Relaxed surfaces of Cd2CuGaTe4 (I-4)

Miller indices refer to the conventional cell with roughly a = 6.3 Å, c = 12.5 Å. A slab's termination, or an adsorbate's site, needn't be the most stable one. Unless it was free, the lattice is the bulk crystal's, which may come from another functional.

A (102) slab (10 Cd, 5 Cu, 5 Ga and 20 Te atoms), relaxed in r2SCAN+rVV10 with the first 8 atoms held:
40
Lattice="6.285 0 0 0 17.6258 0 0 0 23.4606" pbc="T T F"
Te 4.691 15.457 11.596
Te 4.906 2.171 11.769
Cu 0 4.331 11.758
Cd 0 8.737 11.758
Te 4.522 10.951 11.801
Cd 0 13.144 11.758
Ga 0 17.55 11.758
Te 4.737 6.37 11.865
Te 4.361 15.408 7.032
Te 4.637 2.352 7.129
Te 4.808 6.606 7.107
Te 4.491 10.829 7.331
Cd 5.775 13.23 7.934
Cd 5.793 17.534 7.909
Ga 5.872 4.451 7.951
Cu 5.77 8.761 7.958
Te 1.523 8.869 9.413
Cu 3.346 15.345 9.381
Cd 3.264 6.686 9.457
Ga 3.109 10.976 9.516
Cd 3.125 2.107 9.553
Te 1.777 13.26 9.564
Te 1.486 4.43 9.666
Te 1.635 17.35 9.666
Te 1.628 4.318 13.764
Te 1.801 8.778 13.95
Ga 3.104 6.475 13.967
Te 1.63 12.928 14.048
Cd 3.158 15.373 14.013
Te 1.363 17.542 14.001
Cd 3.302 1.992 14.14
Cu 3.286 10.901 14.075
Cd 5.835 8.735 15.543
Cd 5.846 4.118 15.611
Ga 5.836 13.146 15.559
Cu 5.719 17.457 15.622
Te 4.403 6.465 16.245
Te 4.56 11.055 16.31
Te 4.712 15.285 16.373
Te 4.626 1.876 16.568

A (110) slab (12 Cd, 6 Cu, 6 Ga and 24 Te atoms), relaxed in r2SCAN+rVV10:
48
Lattice="8.8883 0 0 0 12.3558 0 0 0 27.7125" pbc="T T F"
Te 6.378 1.873 7.046
Te 2.306 7.867 6.989
Cu 0.849 6.259 8.006
Cd 7.952 0.058 8.074
Te 4.368 10.89 9.109
Te 4.64 4.951 9.204
Ga 2.524 8.99 9.209
Ga 6.438 3.076 9.326
Te 8.813 4.452 9.328
Te 0.235 10.614 9.645
Cd 2.483 3.507 9.995
Cd 6.579 9.522 9.993
Te 6.761 1.532 11.481
Cu 4.335 5.986 11.515
Te 2.407 7.696 11.521
Cd 0.081 6.136 11.563
Cd 4.476 12.224 11.599
Cu 8.783 12.299 11.568
Te 2.067 1.379 11.738
Te 6.484 7.477 11.833
Te 4.281 4.592 13.68
Te 8.719 10.832 13.715
Ga 2.204 2.961 13.845
Cd 6.688 3.103 13.849
Ga 6.684 9.139 13.868
Cd 2.2 9.281 13.863
Te 0.169 4.654 13.997
Te 4.607 10.77 14.032
Te 2.404 1.299 15.879
Te 6.821 7.557 15.975
Cd 4.412 6.046 16.114
Cu 0.106 6.122 16.145
Cd 8.808 12.314 16.15
Te 6.481 1.518 16.192
Te 2.127 7.71 16.232
Cu 4.553 12.164 16.197
Cd 2.309 3.344 17.72
Cd 6.406 9.685 17.717
Te 8.653 4.436 18.068
Ga 2.451 9.254 18.387
Te 0.076 10.63 18.385
Ga 6.365 2.812 18.504
Te 4.249 11.129 18.508
Te 4.52 4.712 18.603
Cd 0.936 6.236 19.638
Cu 8.039 0.081 19.707
Te 6.582 1.689 20.723
Te 2.51 8.051 20.666

A (102) slab (20 Cd, 10 Cu, 10 Ga and 40 Te atoms), relaxed in r2SCAN+rVV10 with the first 32 atoms held:
80
Lattice="6.285 0 0 0 35.2516 0 0 0 25.3945" pbc="T T F"
Te 4.691 15.457 11.596
Te 4.691 33.083 11.596
Te 4.906 2.171 11.769
Cu 0 4.331 11.758
Cd 0 8.737 11.758
Te 4.522 10.951 11.801
Cd 0 13.144 11.758
Ga 0 17.55 11.758
Te 4.906 19.796 11.769
Cu 0 21.957 11.758
Cd 0 26.363 11.758
Te 4.522 28.577 11.801
Cd 0 30.769 11.758
Ga 0 35.176 11.758
Te 4.737 6.37 11.865
Te 4.737 23.996 11.865
Te 1.548 4.403 13.799
Te 1.548 22.029 13.799
Cd 3.143 2.09 13.96
Ga 3.143 6.496 13.96
Te 1.763 8.742 13.972
Cu 3.143 10.903 13.96
Cd 3.143 15.309 13.96
Te 1.379 17.523 14.004
Cd 3.143 19.715 13.96
Ga 3.143 24.122 13.96
Te 1.763 26.368 13.972
Cu 3.143 28.528 13.96
Cd 3.143 32.935 13.96
Te 1.379 35.148 14.004
Te 1.594 12.942 14.068
Te 1.594 30.568 14.068
Te 4.292 15.341 7.018
Te 4.355 33.016 7.034
Te 4.654 2.338 7.114
Te 4.801 6.587 7.126
Te 4.722 24.18 7.155
Te 4.442 10.782 7.307
Te 4.476 28.435 7.317
Cd 5.747 13.13 7.926
Cu 5.729 26.341 7.949
Cd 5.77 30.82 7.93
Cd 5.802 35.128 7.901
Ga 5.876 4.427 7.957
Cu 5.758 8.744 7.966
Cd 6.143 16.78 8.189
Ga 5.321 21.913 8.266
Cd 3.497 20.255 9.299
Te 1.513 8.884 9.415
Cu 3.275 15.455 9.415
Te 1.485 26.526 9.409
Cu 3.343 32.96 9.385
Cd 3.149 2.09 9.538
Cd 3.242 6.679 9.467
Ga 3.105 10.986 9.525
Te 1.755 13.293 9.547
Cd 3.14 24.287 9.471
Ga 3.113 28.592 9.513
Te 1.346 22.067 9.572
Te 1.772 30.883 9.564
Te 1.49 4.416 9.671
Te 1.834 17.645 9.729
Te 1.636 34.979 9.666
Cd 5.762 4.112 15.642
Cd 5.785 8.809 15.564
Ga 5.799 13.285 15.583
Cd 5.816 26.27 15.601
Ga 5.78 30.737 15.565
Cu 5.684 35.071 15.567
Cd 6.027 21.62 16.008
Cu 6.096 17.773 16.058
Te 4.489 11.163 16.202
Te 4.492 28.625 16.212
Te 4.384 6.515 16.264
Te 4.777 15.508 16.303
Te 4.417 23.97 16.279
Te 4.681 32.901 16.345
Te 4.491 1.853 16.42
Te 3.982 19.413 16.641
Te 1.072 19.515 17.415

A (001) slab (12 Cd, 6 Cu, 6 Ga and 24 Te atoms), relaxed in r2SCAN+rVV10 with the first 28 atoms held:
48
Lattice="6.285 0 0 0 12.57 0 0 0 32.9136" pbc="T T F"
Te 1.379 1.548 11.862
Te 4.906 4.737 11.862
Te 1.379 7.833 11.862
Te 4.906 11.022 11.862
Cu 0 0 13.368
Cd 3.143 3.143 13.368
Cu 0 6.285 13.368
Cd 3.143 9.428 13.368
Te 4.737 1.379 14.874
Te 1.548 4.906 14.874
Te 4.737 7.664 14.874
Te 1.548 11.191 14.874
Ga 3.143 0 16.457
Cd 0 3.143 16.457
Ga 3.143 6.285 16.457
Cd 0 9.428 16.457
Te 1.763 1.594 18.039
Te 4.522 4.691 18.039
Te 1.763 7.879 18.039
Te 4.522 10.976 18.039
Cd 0 0 19.546
Cu 3.143 3.143 19.546
Cd 0 6.285 19.546
Cu 3.143 9.428 19.546
Te 4.691 1.763 21.052
Te 1.594 4.522 21.052
Te 4.691 8.048 21.052
Te 1.594 10.807 21.052
Cu 3.325 9.218 8.213
Cd 0.084 0.298 8.26
Te 4.483 2.119 8.602
Te 1.597 4.468 8.557
Te 5.086 7.648 8.569
Te 1.642 10.792 8.896
Cd 3.092 6.206 10.148
Ga 0.099 3.297 10.245
Cd 3.298 0.191 10.336
Ga 6.148 9.274 10.312
Cd 3.383 6.037 22.606
Ga 6.206 9.55 22.574
Cd 3.05 0.173 22.692
Ga 0.059 3.037 22.725
Te 1.355 7.768 23.996
Te 5.188 11.317 24.286
Te 1.343 1.531 24.362
Te 4.584 4.241 24.375
Cd 3.241 9.551 24.633
Cu 6.082 6.07 24.687

A (102) slab (16 Cd, 8 Cu, 8 Ga and 32 Te atoms), relaxed in r2SCAN+rVV10 with the first 20 atoms held:
64
Lattice="6.285 0 0 0 17.6258 0 0 0 30.0693" pbc="T T F"
Te 4.906 2.171 11.769
Te 4.522 10.951 11.801
Te 4.737 6.37 11.865
Te 1.548 4.403 13.799
Cd 3.143 2.09 13.96
Ga 3.143 6.496 13.96
Te 1.763 8.742 13.972
Cu 3.143 10.903 13.96
Cd 3.143 15.309 13.96
Te 1.379 17.523 14.004
Te 1.594 12.942 14.068
Te 4.691 10.975 16.002
Cd 0 4.255 16.163
Te 4.522 6.469 16.207
Cd 0 8.661 16.163
Ga 0 13.068 16.163
Te 4.906 15.314 16.174
Cu 0 17.474 16.163
Te 4.737 1.888 16.271
Te 1.548 17.547 18.205
Te 4.371 15.407 7.02
Te 4.655 2.36 7.123
Te 4.813 6.615 7.125
Te 4.495 10.834 7.317
Cd 5.784 13.228 7.934
Cd 5.792 17.535 7.908
Ga 5.881 4.462 7.963
Cu 5.782 8.774 7.961
Te 1.519 8.884 9.438
Cu 3.334 15.347 9.356
Cd 3.138 2.117 9.536
Cd 3.255 6.704 9.469
Ga 3.134 10.972 9.518
Te 1.784 13.257 9.57
Te 1.494 4.431 9.681
Te 1.641 17.36 9.663
Te 4.677 15.465 11.569
Cu 0 4.331 11.767
Cd 6.271 8.74 11.788
Cd 0.005 13.151 11.758
Ga 0.018 17.537 11.76
Cd 3.125 10.834 18.329
Cd 3.133 15.231 18.331
Ga 3.144 2.025 18.355
Te 1.723 4.24 18.405
Cu 3.131 6.387 18.375
Te 1.358 13.046 18.446
Te 1.592 8.455 18.488
Te 4.776 6.402 20.352
Te 4.922 10.852 20.54
Te 4.494 1.986 20.605
Ga 6.252 8.56 20.587
Te 4.754 15.023 20.639
Cd 0.023 17.458 20.622
Cu 0.09 12.983 20.712
Cd 0.138 4.065 20.78
Cu 2.567 1.909 22.233
Cd 2.706 6.198 22.196
Cd 2.683 10.811 22.152
Ga 2.682 15.229 22.163
Te 1.259 8.54 22.868
Te 1.409 13.135 22.915
Te 1.56 17.365 22.991
Te 1.495 3.962 23.188
